Relaxed structures from a DFT study of the 180° domain wall on (010) in polar orthorhombic (Pca21) Hf0.875Zr0.125O2

They can include metastable forms and reference structures, such as a clean host or a free molecule. Learned potentials proposed many of the starting structures, and made any amorphous part.

The alloy with the wall at one place (49 Hf, 112 O and 7 Zr atoms), relaxed in r2SCAN+rVV10:
168
Lattice="5.0481 5.236 0.0004 -5.0481 5.236 -0.0005 0.0034 -0.0003 35.0983" pbc="T T T"
O -1.224 1.369 0.226
O -3.748 6.486 0.225
O 1.302 6.486 0.227
O -1.222 6.607 0.23
Hf -2.445 5.055 1.149
Hf 0.073 2.8 1.15
Hf 2.602 5.059 1.15
Hf 0.08 8.036 1.151
O -3.093 3.283 2.108
O 1.946 3.285 2.1
O -0.573 4.568 2.113
O -0.579 9.799 2.118
O -0.557 1.947 2.882
O -3.089 5.897 2.879
O 1.969 5.9 2.885
O -0.545 7.181 2.882
Hf 0.1 0.174 3.841
Hf 0.102 5.412 3.842
Zr -2.426 7.686 3.835
Hf 2.626 7.68 3.84
O -1.163 3.851 4.794
O -3.685 4.002 4.794
O 1.357 4.011 4.808
O -1.157 9.094 4.806
O -1.162 1.235 5.213
O -1.158 6.464 5.219
O -3.69 6.618 5.219
O 1.364 6.626 5.214
Hf 0.098 2.791 6.17
Hf -2.428 5.065 6.167
Hf 2.627 5.067 6.173
Hf 0.103 8.028 6.171
O -0.593 4.55 7.143
O -3.11 3.308 7.152
O 1.934 3.312 7.156
O -0.581 9.791 7.152
O -0.577 1.938 7.882
O -3.1 5.925 7.881
O 1.955 5.931 7.878
O -0.586 7.179 7.878
Hf 0.108 0.173 8.858
Zr 0.1 5.402 8.855
Hf -2.42 7.687 8.86
Hf 2.63 7.684 8.859
O -1.161 3.837 9.832
O -3.679 4.011 9.823
O 1.374 4.006 9.829
O -1.154 9.084 9.821
O -1.153 1.225 10.228
O -1.158 6.47 10.237
O -3.679 6.627 10.23
O 1.376 6.633 10.236
Hf 0.106 2.787 11.194
Hf -2.417 5.063 11.195
Hf 2.633 5.068 11.193
Hf 0.109 8.027 11.191
O -3.104 3.304 12.174
O 1.941 3.304 12.166
O -0.58 4.548 12.175
O -0.584 9.78 12.179
O -0.576 1.929 12.9
O -3.109 5.915 12.899
O 1.952 5.918 12.906
O -0.566 7.161 12.899
Hf 0.109 0.17 13.884
Hf 0.108 5.41 13.881
Zr -2.419 7.689 13.88
Hf 2.634 7.686 13.88
O -1.153 3.849 14.843
O -3.673 4.008 14.843
O 1.363 4.009 14.847
O -1.142 9.086 14.847
O -1.146 1.24 15.249
O 1.37 6.633 15.247
O -1.146 6.463 15.264
O -3.678 6.614 15.266
Hf 0.11 2.792 16.216
Hf -2.411 5.061 16.216
Zr 2.634 5.071 16.223
Hf 0.115 8.029 16.217
O -3.068 3.282 17.174
O 1.969 3.279 17.179
O -0.549 4.563 17.179
O -0.535 9.797 17.183
O -0.568 1.944 17.942
O -0.562 7.185 17.947
O -3.081 5.9 17.951
O 1.955 5.904 17.959
Hf 0.091 0.181 18.909
Hf 0.084 5.418 18.907
Hf -2.435 7.673 18.905
Hf 2.613 7.677 18.909
O 1.312 3.868 19.833
O -1.212 3.987 19.834
O 3.836 3.987 19.834
O 1.313 9.103 19.832
O -1.183 1.251 20.288
O -1.183 6.487 20.288
O -3.707 6.607 20.287
O 1.339 6.607 20.289
Hf 0.041 2.801 21.212
Hf -2.481 5.056 21.213
Hf 2.562 5.057 21.211
Hf 0.04 8.034 21.21
O -1.832 3.289 22.175
O -4.353 4.571 22.162
O 0.686 4.574 22.169
O -1.829 8.529 22.177
O 0.683 1.96 22.943
O -1.85 5.909 22.944
O 3.187 5.911 22.943
O 0.674 7.191 22.945
Zr 0.022 0.171 23.898
Hf 0.017 5.413 23.9
Hf -2.505 7.682 23.903
Hf 2.541 7.68 23.903
O 1.28 3.856 24.856
O -1.242 4.004 24.856
O 3.8 3.996 24.868
O 1.287 9.08 24.866
O -1.249 1.391 25.282
O -3.762 6.475 25.282
O 1.278 6.466 25.274
O -1.242 6.622 25.276
Hf 0.018 2.794 26.229
Hf -2.5 5.063 26.232
Hf 2.539 5.065 26.232
Hf 0.02 8.023 26.232
O -1.82 3.308 27.214
O -4.341 4.553 27.199
O 0.7 4.555 27.208
O -1.814 8.548 27.219
O 0.704 1.944 27.938
O -1.827 5.924 27.944
O 3.21 5.927 27.943
O 0.699 7.172 27.943
Zr 0.019 0.167 28.916
Hf 0.018 5.41 28.919
Hf -2.508 7.688 28.92
Hf 2.542 7.682 28.924
O 1.278 3.854 29.878
O -1.241 4.001 29.874
O 3.795 4.003 29.892
O 1.278 9.073 29.885
O -1.254 1.389 30.304
O -3.773 6.482 30.294
O 1.275 6.467 30.296
O -1.242 6.628 30.287
Hf 0.015 2.792 31.251
Zr -2.505 5.067 31.259
Hf 2.534 5.062 31.255
Hf 0.011 8.027 31.255
O -1.842 3.281 32.219
O -4.387 4.562 32.215
O 0.67 4.566 32.212
O -1.855 8.519 32.216
O 0.691 1.946 32.98
O -1.832 5.903 32.997
O 3.207 5.9 32.988
O 0.689 7.184 32.983
Hf 0.034 0.181 33.943
Hf 0.039 5.417 33.945
Hf -2.489 7.677 33.947
Hf 2.56 7.672 33.944
O -1.191 3.867 34.87
O -3.715 3.987 34.869
O 1.332 3.988 34.868
O -1.191 9.105 34.873

The alloy with the wall at one place (49 Hf, 112 O and 7 Zr atoms), relaxed in r2SCAN+rVV10:
168
Lattice="5.0481 5.236 -0.0006 -5.0481 5.236 0.0005 -0.0034 -0.0002 35.0984" pbc="T T T"
O -1.275 1.371 0.234
O -3.799 6.485 0.234
O 1.247 6.488 0.23
O -1.276 6.605 0.23
Hf 0.026 2.8 1.156
Hf -2.497 5.055 1.157
Hf 2.546 5.056 1.153
Hf 0.023 8.033 1.154
O -3.156 3.292 2.122
O 1.898 3.288 2.118
O -0.623 4.573 2.113
O -0.63 9.807 2.103
O -0.617 1.959 2.886
O -3.123 5.911 2.887
O 1.914 5.908 2.886
O -0.609 7.19 2.888
Zr 0.044 0.169 3.842
Hf 0.049 5.412 3.843
Hf -2.476 7.679 3.847
Hf 2.572 7.681 3.846
O -1.214 3.854 4.8
O -3.734 3.997 4.811
O 1.308 4.004 4.8
O -1.221 9.08 4.809
O 1.314 1.391 5.226
O -1.213 6.466 5.217
O 3.828 6.475 5.225
O 1.308 6.621 5.218
Hf 0.046 2.793 6.173
Hf -2.473 5.064 6.176
Hf 2.565 5.064 6.175
Hf 0.048 8.022 6.175
O -0.643 9.788 7.143
O -3.165 3.31 7.163
O 1.884 3.309 7.158
O -0.632 4.556 7.151
O -0.641 1.941 7.882
O -3.143 5.927 7.886
O 1.892 5.924 7.887
O -0.63 7.174 7.886
Zr 0.045 0.168 8.858
Hf 0.053 5.408 8.864
Hf -2.473 7.685 8.864
Hf 2.573 7.683 8.868
O -1.205 3.846 9.817
O -3.734 3.993 9.828
O 1.314 4.009 9.826
O -1.217 9.078 9.834
O 1.314 1.398 10.236
O -1.203 6.472 10.231
O 3.834 6.475 10.247
O 1.314 6.617 10.243
Hf 0.054 2.794 11.196
Zr -2.474 5.068 11.203
Hf 2.578 5.06 11.201
Hf 0.053 8.024 11.198
O -3.137 3.278 12.164
O 1.918 3.284 12.16
O -0.595 4.561 12.159
O -0.604 9.802 12.156
O -0.62 1.95 12.928
O -3.149 5.902 12.942
O 1.906 5.9 12.932
O -0.627 7.18 12.924
Hf 0.027 0.181 13.888
Hf 0.031 5.417 13.888
Hf -2.495 7.677 13.893
Hf 2.556 7.672 13.887
O 1.253 3.869 14.817
O -1.27 3.987 14.815
O 3.778 3.987 14.811
O 1.254 9.102 14.814
O 1.281 1.371 15.274
O -1.241 6.485 15.268
O 3.806 6.484 15.269
O 1.283 6.604 15.268
Hf -0.021 2.8 16.194
Hf -2.544 5.055 16.193
Hf 2.505 5.058 16.193
Hf -0.014 8.035 16.193
O 3.161 3.284 17.142
O -1.896 3.281 17.151
O 0.637 4.562 17.161
O 0.632 9.802 17.156
O 0.603 1.944 17.925
O -1.901 5.895 17.923
O 3.138 5.9 17.927
O 0.615 7.183 17.926
Hf -0.043 0.176 18.883
Hf -0.041 5.409 18.886
Zr -2.562 7.685 18.879
Hf 2.48 7.679 18.882
O 1.217 3.857 19.847
O -1.304 4 19.839
O 3.751 4.011 19.849
O 1.222 9.087 19.84
O -1.305 1.39 20.256
O -3.833 6.463 20.263
O 1.222 6.469 20.257
O -1.299 6.616 20.264
Hf -0.042 2.788 21.212
Hf -2.567 5.063 21.212
Hf 2.486 5.067 21.214
Hf -0.041 8.03 21.215
O -1.873 3.312 22.2
O 3.168 3.306 22.195
O 0.65 4.55 22.187
O 0.643 9.787 22.194
O 0.634 1.938 22.927
O -1.9 5.927 22.922
O 3.163 5.925 22.922
O 0.647 7.176 22.92
Hf -0.046 0.171 23.901
Zr -0.044 5.401 23.898
Hf -2.571 7.683 23.903
Hf 2.48 7.684 23.902
O 1.219 3.836 24.877
O -1.315 4.003 24.876
O 3.74 4.011 24.862
O 1.215 9.082 24.863
O -1.31 1.388 25.273
O -3.836 6.46 25.273
O 1.218 6.468 25.278
O -1.316 6.631 25.278
Hf -0.05 2.786 26.238
Hf -2.575 5.063 26.237
Hf 2.477 5.064 26.237
Hf -0.044 8.025 26.233
O -1.887 3.3 27.218
O 3.17 3.304 27.208
O 0.644 4.542 27.222
O 0.64 9.782 27.217
O 0.628 1.922 27.941
O -1.881 5.912 27.943
O 3.157 5.917 27.947
O 0.633 7.165 27.942
Hf -0.048 0.172 28.925
Hf -0.05 5.404 28.925
Zr -2.568 7.687 28.923
Hf 2.472 7.684 28.922
O 1.201 3.848 29.889
O -1.316 4.006 29.885
O 3.745 4.007 29.89
O 1.213 9.084 29.885
O -1.311 1.395 30.289
O -3.843 6.462 30.307
O 1.206 6.475 30.291
O -1.311 6.612 30.309
Hf -0.056 2.792 31.259
Hf -2.578 5.06 31.258
Zr 2.474 5.07 31.265
Hf -0.051 8.027 31.259
O -1.92 3.282 32.217
O 3.137 3.277 32.22
O 0.594 4.56 32.224
O 0.608 9.797 32.222
O 0.62 1.947 32.989
O -1.907 5.898 32.992
O 3.152 5.902 33.001
O 0.628 7.178 32.983
Hf -0.033 5.417 33.949
Hf -2.556 7.671 33.947
Hf -0.026 0.179 33.951
Hf 2.495 7.676 33.95
O -1.251 3.868 34.877
O -3.774 3.984 34.877
O 1.273 3.987 34.874
O -1.251 9.102 34.872

The alloy with the wall at one place (49 Hf, 112 O and 7 Zr atoms), relaxed in r2SCAN+rVV10:
168
Lattice="5.0481 5.236 0 -5.0481 5.236 0 -0.0069 -0.0006 35.0984" pbc="T T T"
O -1.278 1.372 0.234
O -3.802 6.485 0.233
O 1.245 6.488 0.229
O -1.279 6.606 0.229
Hf 0.024 2.801 1.155
Hf -2.5 5.056 1.157
Hf 2.543 5.056 1.152
Hf 0.021 8.034 1.153
O -3.156 3.291 2.119
O 1.898 3.287 2.115
O -0.623 4.575 2.111
O -0.631 9.809 2.101
O -0.619 1.961 2.887
O -3.125 5.91 2.887
O 1.912 5.907 2.887
O -0.612 7.191 2.889
Zr 0.038 0.171 3.842
Hf 0.043 5.414 3.843
Hf -2.482 7.678 3.846
Hf 2.566 7.681 3.846
O -1.221 3.859 4.793
O -3.741 3.992 4.804
O 1.301 4 4.793
O -1.228 9.084 4.801
O 1.308 1.385 5.228
O -1.219 6.473 5.219
O 3.822 6.482 5.228
O 1.302 6.615 5.221
Hf 0.043 2.797 6.169
Hf -2.476 5.061 6.172
Hf 2.562 5.06 6.17
Hf 0.045 8.026 6.171
O -3.145 3.294 7.139
O 1.904 3.293 7.133
O -0.612 4.572 7.127
O -0.622 9.804 7.119
O -0.63 1.96 7.898
O -3.132 5.909 7.902
O 1.902 5.905 7.903
O -0.62 7.192 7.903
Zr 0.021 0.177 8.856
Hf 0.028 5.417 8.86
Hf -2.498 7.678 8.86
Hf 2.548 7.673 8.866
O 1.251 3.874 9.791
O -1.269 3.982 9.786
O 3.77 3.981 9.8
O 1.251 9.089 9.8
O 1.28 1.383 10.237
O -1.239 6.492 10.237
O 1.279 6.598 10.246
O 3.8 6.49 10.251
Hf -0.016 2.798 11.171
Zr -2.539 5.06 11.178
Hf 2.503 5.055 11.176
Hf -0.021 8.03 11.174
O -1.884 3.278 12.14
O 3.151 3.28 12.136
O 0.63 4.567 12.135
O 0.617 9.798 12.137
O 0.628 1.943 12.899
O -1.895 5.905 12.915
O 3.144 5.902 12.908
O 0.625 7.181 12.905
Hf -0.041 0.175 13.863
Hf -0.036 5.41 13.866
Hf -2.563 7.681 13.867
Hf 2.485 7.677 13.862
O 1.225 3.852 14.82
O -1.297 4.002 14.82
O 3.75 4.002 14.817
O 1.226 9.088 14.817
O -1.299 1.386 15.236
O -3.823 6.468 15.237
O 1.227 6.467 15.239
O -1.296 6.622 15.239
Hf -0.039 2.791 16.191
Hf -2.561 5.062 16.19
Hf 2.489 5.065 16.191
Hf -0.031 8.026 16.189
O -1.879 3.3 17.168
O 3.179 3.303 17.161
O 0.655 4.543 17.177
O 0.65 9.783 17.172
O 0.631 1.926 17.898
O -1.875 5.911 17.898
O 3.164 5.917 17.902
O 0.641 7.166 17.901
Hf -0.042 0.172 18.878
Hf -0.04 5.405 18.881
Zr -2.562 7.688 18.874
Hf 2.48 7.683 18.878
O 1.215 3.849 19.849
O -1.307 4.007 19.841
O 1.219 9.08 19.843
O 3.749 4.018 19.851
O -1.308 1.395 20.248
O 1.219 6.465 20.249
O -3.836 6.459 20.255
O -1.302 6.621 20.257
Hf -0.045 2.787 21.212
Hf -2.57 5.064 21.212
Hf 2.483 5.069 21.214
Hf -0.044 8.028 21.215
O -1.873 3.313 22.201
O 3.169 3.308 22.196
O 0.651 4.55 22.187
O 0.644 9.787 22.195
O 0.636 1.937 22.923
O -1.897 5.93 22.919
O 3.165 5.927 22.919
O 0.65 7.175 22.916
Hf -0.047 0.171 23.9
Zr -0.045 5.401 23.897
Hf -2.572 7.684 23.902
Hf 2.479 7.685 23.902
O 1.218 3.836 24.877
O -1.316 4.004 24.875
O 3.738 4.012 24.862
O 1.213 9.081 24.863
O -1.312 1.389 25.272
O -3.838 6.46 25.271
O 1.216 6.468 25.277
O -1.317 6.632 25.277
Hf -0.052 2.787 26.238
Hf -2.577 5.064 26.237
Hf 2.475 5.065 26.236
Hf -0.046 8.025 26.232
O -1.889 3.301 27.217
O 3.168 3.305 27.208
O 0.642 4.543 27.221
O 0.638 9.783 27.217
O 0.626 1.922 27.941
O -1.883 5.913 27.942
O 3.156 5.918 27.947
O 0.631 7.166 27.942
Hf -0.05 0.173 28.925
Hf -0.052 5.405 28.925
Zr -2.57 7.688 28.922
Hf 2.47 7.685 28.922
O 1.199 3.849 29.889
O -1.318 4.007 29.884
O 3.743 4.008 29.889
O 1.21 9.085 29.885
O -1.313 1.396 30.289
O -3.845 6.463 30.306
O 1.204 6.475 30.291
O -1.313 6.613 30.308
Hf -0.058 2.793 31.258
Hf -2.58 5.06 31.258
Zr 2.472 5.07 31.265
Hf -0.053 8.028 31.259
O -1.922 3.282 32.216
O 3.134 3.277 32.22
O 0.592 4.561 32.223
O 0.605 9.798 32.222
O 0.618 1.948 32.988
O -1.91 5.899 32.992
O 3.149 5.903 33.001
O 0.625 7.179 32.983
Hf -0.036 5.417 33.948
Hf -2.558 7.672 33.947
Hf -0.028 0.18 33.951
Hf 2.492 7.677 33.95
O -1.257 3.868 34.876
O -3.78 3.985 34.876
O 1.267 3.987 34.873
O -1.257 9.102 34.871

The alloy with the wall at one place (49 Hf, 112 O and 7 Zr atoms), relaxed in r2SCAN+rVV10:
168
Lattice="5.0481 5.236 0 -5.0481 5.236 0 -0.0069 -0.0006 35.0984" pbc="T T T"
O -1.224 1.372 0.23
O -3.748 6.485 0.229
O 1.298 6.487 0.225
O -1.225 6.606 0.226
Hf 2.598 5.056 1.149
Hf 0.076 8.033 1.149
Hf 0.078 2.801 1.151
Hf -2.445 5.056 1.153
O -3.104 3.293 2.118
O 1.95 3.289 2.113
O -0.571 4.573 2.109
O -0.579 9.807 2.099
O -0.565 1.96 2.881
O -3.071 5.911 2.882
O 1.966 5.908 2.881
O -0.557 7.191 2.883
Zr 0.095 0.17 3.838
Hf 0.101 5.413 3.838
Hf -2.424 7.679 3.842
Hf 2.624 7.681 3.842
O -1.163 3.854 4.796
O -3.682 3.998 4.807
O 1.359 4.005 4.796
O -1.17 9.079 4.805
O -1.169 1.238 5.22
O -1.161 6.466 5.211
O -3.682 6.628 5.221
O 1.36 6.623 5.213
Hf 0.098 2.793 6.169
Hf -2.422 5.064 6.172
Hf 2.616 5.064 6.17
Hf 0.1 8.022 6.171
O -0.584 4.554 7.148
O -0.595 9.787 7.141
O -3.117 3.312 7.161
O 1.932 3.311 7.155
O -0.592 1.94 7.875
O -3.094 5.928 7.879
O 1.941 5.925 7.88
O -0.581 7.173 7.879
Zr 0.097 0.167 8.853
Hf 0.105 5.407 8.858
Hf -2.421 7.686 8.858
Hf 2.625 7.684 8.863
O -1.152 3.842 9.818
O -3.682 3.998 9.83
O 1.367 4.014 9.827
O -1.164 9.074 9.835
O -1.162 1.231 10.238
O -1.152 6.465 10.221
O -3.682 6.642 10.227
O 1.366 6.625 10.234
Hf 0.102 2.79 11.195
Zr -2.425 5.073 11.202
Hf 2.626 5.063 11.199
Hf 0.101 8.02 11.197
O -3.115 3.295 12.184
O 1.943 3.3 12.177
O -0.572 4.544 12.178
O -0.582 9.784 12.176
O -0.589 1.93 12.905
O -3.119 5.921 12.918
O 1.936 5.919 12.908
O -0.598 7.16 12.9
Hf 0.092 0.171 13.886
Hf 0.097 5.409 13.886
Hf -2.431 7.684 13.889
Hf 2.621 7.679 13.885
O -1.168 3.85 14.838
O -3.692 4.003 14.842
O 1.356 4.004 14.839
O -1.167 9.086 14.842
O -1.166 1.233 15.261
O -1.166 6.471 15.259
O -3.691 6.62 15.262
O 1.359 6.619 15.258
Hf 0.094 2.793 16.212
Hf -2.425 5.059 16.212
Hf 2.622 5.063 16.212
Hf 0.101 8.029 16.213
O -3.084 3.284 17.169
O 1.956 3.286 17.161
O -0.563 4.564 17.173
O -0.57 9.795 17.178
O -0.57 1.949 17.943
O -3.102 5.893 17.94
O 1.956 5.898 17.945
O -0.558 7.18 17.942
Hf 0.076 0.18 18.903
Hf 0.079 5.415 18.905
Zr -2.45 7.677 18.897
Hf 2.601 7.674 18.902
O 1.299 3.873 19.834
O -1.223 3.984 19.83
O 3.833 3.996 19.842
O 1.303 9.103 19.83
O -1.194 1.254 20.283
O -1.188 6.479 20.291
O -3.721 6.6 20.289
O 1.332 6.607 20.283
Hf 0.029 2.796 21.211
Hf -2.495 5.055 21.21
Hf 2.558 5.059 21.213
Hf 0.03 8.036 21.211
O -1.837 3.293 22.178
O -4.368 4.571 22.171
O 0.686 4.57 22.163
O -1.844 8.523 22.173
O 0.662 1.954 22.945
O -1.871 5.911 22.942
O 3.191 5.909 22.942
O 0.675 7.193 22.94
Hf 0.006 0.175 23.901
Zr 0.009 5.405 23.897
Hf -2.519 7.679 23.903
Hf 2.532 7.681 23.903
O 1.274 3.844 24.869
O -1.26 3.997 24.868
O 3.794 4.005 24.855
O 1.269 9.089 24.856
O -1.254 1.384 25.275
O -3.781 6.465 25.275
O 1.274 6.474 25.281
O -1.26 6.627 25.28
Hf 0.004 2.788 26.234
Hf -2.52 5.063 26.233
Hf 2.532 5.064 26.233
Hf 0.01 8.027 26.229
O -1.836 3.3 27.212
O -4.357 4.548 27.212
O 0.695 4.544 27.216
O -1.827 8.54 27.203
O 0.677 1.924 27.94
O -1.832 5.911 27.941
O 3.206 5.916 27.946
O 0.682 7.167 27.941
Hf 0.003 0.173 28.922
Hf 0.002 5.405 28.922
Zr -2.516 7.687 28.919
Hf 2.524 7.684 28.919
O 1.253 3.849 29.885
O -1.264 4.006 29.881
O 3.797 4.007 29.885
O 1.264 9.085 29.881
O -1.259 1.395 30.286
O -3.791 6.463 30.303
O 1.258 6.476 30.288
O -1.259 6.612 30.306
Hf -0.004 2.793 31.255
Hf -2.526 5.06 31.254
Zr 2.525 5.07 31.261
Hf 0.001 8.028 31.255
O -1.868 3.282 32.213
O -4.389 4.562 32.218
O 0.645 4.56 32.219
O -1.86 8.513 32.216
O 0.671 1.948 32.985
O -1.856 5.898 32.989
O 3.202 5.902 32.998
O 0.679 7.179 32.979
Hf 0.025 0.18 33.948
Hf 0.018 5.417 33.945
Hf -2.505 7.671 33.943
Hf 2.546 7.676 33.947
O -1.202 3.867 34.872
O -3.725 3.985 34.873
O 1.321 3.987 34.87
O -1.202 9.101 34.867

The alloy with the wall at one place (49 Hf, 112 O and 7 Zr atoms), relaxed in r2SCAN+rVV10:
168
Lattice="5.0481 5.236 0 -5.0481 5.236 0 -0.0069 -0.0006 35.0984" pbc="T T T"
O -1.222 1.37 0.23
O -3.745 6.484 0.229
O 1.301 6.487 0.225
O -1.222 6.604 0.225
Hf 2.599 5.056 1.149
Hf 0.077 8.032 1.149
Hf 0.08 2.8 1.151
Hf -2.444 5.055 1.153
O -3.103 3.292 2.117
O 1.951 3.288 2.113
O -0.57 4.572 2.109
O -0.577 9.806 2.099
O -0.565 1.959 2.881
O -3.071 5.91 2.882
O 1.967 5.907 2.881
O -0.557 7.19 2.883
Zr 0.095 0.168 3.838
Hf 0.101 5.412 3.838
Hf -2.424 7.678 3.842
Hf 2.624 7.681 3.842
O -1.163 3.853 4.795
O -3.683 3.996 4.807
O 1.359 4.004 4.796
O -1.17 9.079 4.804
O -1.17 1.237 5.22
O -1.162 6.465 5.212
O -3.683 6.627 5.221
O 1.359 6.621 5.213
Hf 0.097 2.792 6.169
Hf -2.423 5.064 6.172
Hf 2.615 5.064 6.17
Hf 0.098 8.021 6.171
O -0.585 4.553 7.148
O -0.596 9.785 7.141
O -3.119 3.311 7.161
O 1.93 3.31 7.155
O -0.593 1.939 7.875
O -3.095 5.927 7.88
O 1.94 5.924 7.881
O -0.582 7.172 7.879
Zr 0.096 0.166 8.853
Hf 0.104 5.405 8.859
Hf -2.423 7.685 8.858
Hf 2.624 7.684 8.863
O -1.153 3.84 9.819
O -3.683 3.998 9.831
O 1.365 4.013 9.828
O -1.166 9.072 9.836
O -1.164 1.229 10.239
O -1.153 6.463 10.222
O -3.684 6.641 10.227
O 1.364 6.624 10.234
Hf 0.1 2.788 11.196
Zr -2.426 5.072 11.203
Hf 2.624 5.062 11.2
Hf 0.099 8.018 11.198
O -3.12 3.296 12.187
O 1.937 3.301 12.18
O -0.577 4.541 12.181
O -0.587 9.781 12.179
O -0.593 1.927 12.904
O -3.123 5.921 12.916
O 1.933 5.919 12.907
O -0.601 7.158 12.899
Hf 0.092 0.169 13.886
Hf 0.097 5.406 13.886
Hf -2.431 7.684 13.889
Hf 2.621 7.679 13.885
O -1.168 3.844 14.845
O -3.692 4.007 14.85
O 1.356 4.008 14.846
O -1.167 9.079 14.849
O -1.168 1.224 15.258
O -1.167 6.463 15.256
O -3.693 6.626 15.259
O 1.357 6.624 15.255
Hf 0.089 2.788 16.215
Hf -2.429 5.062 16.216
Hf 2.617 5.065 16.217
Hf 0.097 8.024 16.217
O -3.112 3.298 17.193
O 1.926 3.302 17.187
O -0.592 4.547 17.197
O -0.599 9.777 17.203
O -0.589 1.929 17.926
O -3.122 5.911 17.923
O 1.937 5.915 17.929
O -0.578 7.161 17.925
Hf 0.091 0.17 18.905
Hf 0.092 5.407 18.907
Zr -2.435 7.687 18.901
Hf 2.617 7.68 18.905
O -1.171 3.846 19.859
O -3.693 4.002 19.858
O 1.35 4.011 19.873
O -1.165 9.09 19.872
O -1.168 1.235 20.278
O -1.163 6.464 20.285
O -3.696 6.613 20.285
O 1.358 6.622 20.279
Hf 0.095 2.791 21.235
Hf -2.432 5.06 21.233
Hf 2.624 5.062 21.237
Hf 0.1 8.029 21.235
O -3.089 3.289 22.195
O 1.953 3.294 22.202
O -0.574 4.564 22.187
O -0.561 9.806 22.195
O -0.571 1.954 22.967
O -3.095 5.904 22.966
O 1.961 5.911 22.963
O -0.58 7.195 22.963
Hf 0.077 0.18 23.925
Zr 0.07 5.411 23.92
Hf -2.449 7.674 23.928
Hf 2.601 7.674 23.926
O 3.827 3.987 24.85
O 1.307 3.86 24.867
O -1.227 3.977 24.862
O 1.302 9.105 24.851
O -1.193 1.247 25.305
O -1.198 6.488 25.312
O -3.719 6.601 25.307
O 1.336 6.609 25.311
Hf 0.028 2.795 26.235
Hf -2.498 5.053 26.235
Hf 2.554 5.056 26.233
Hf 0.033 8.035 26.231
O -1.849 3.281 27.194
O -4.369 4.566 27.195
O 0.681 4.562 27.199
O -1.84 8.519 27.184
O 0.656 1.939 27.963
O -1.854 5.895 27.965
O 3.186 5.899 27.969
O 0.661 7.182 27.964
Hf 0.006 0.176 28.925
Hf 0.004 5.408 28.925
Zr -2.513 7.682 28.922
Hf 2.526 7.68 28.922
O 1.258 3.855 29.881
O -1.259 3.998 29.877
O 3.802 4 29.881
O 1.269 9.091 29.877
O -1.253 1.39 30.292
O -3.785 6.467 30.309
O 1.264 6.479 30.294
O -1.253 6.607 30.312
Hf 0.002 2.793 31.254
Hf -2.521 5.058 31.253
Zr 2.531 5.068 31.26
Hf 0.006 8.028 31.254
O -1.866 3.28 32.211
O -4.387 4.562 32.216
O 0.647 4.561 32.217
O -1.858 8.511 32.214
O 0.672 1.948 32.986
O -1.856 5.896 32.99
O 3.203 5.9 32.999
O 0.679 7.179 32.981
Hf 0.028 0.179 33.947
Hf 0.02 5.416 33.944
Hf -2.502 7.67 33.943
Hf 2.549 7.675 33.947
O -1.2 3.866 34.872
O -3.723 3.984 34.872
O 1.323 3.987 34.869
O -1.201 9.1 34.867
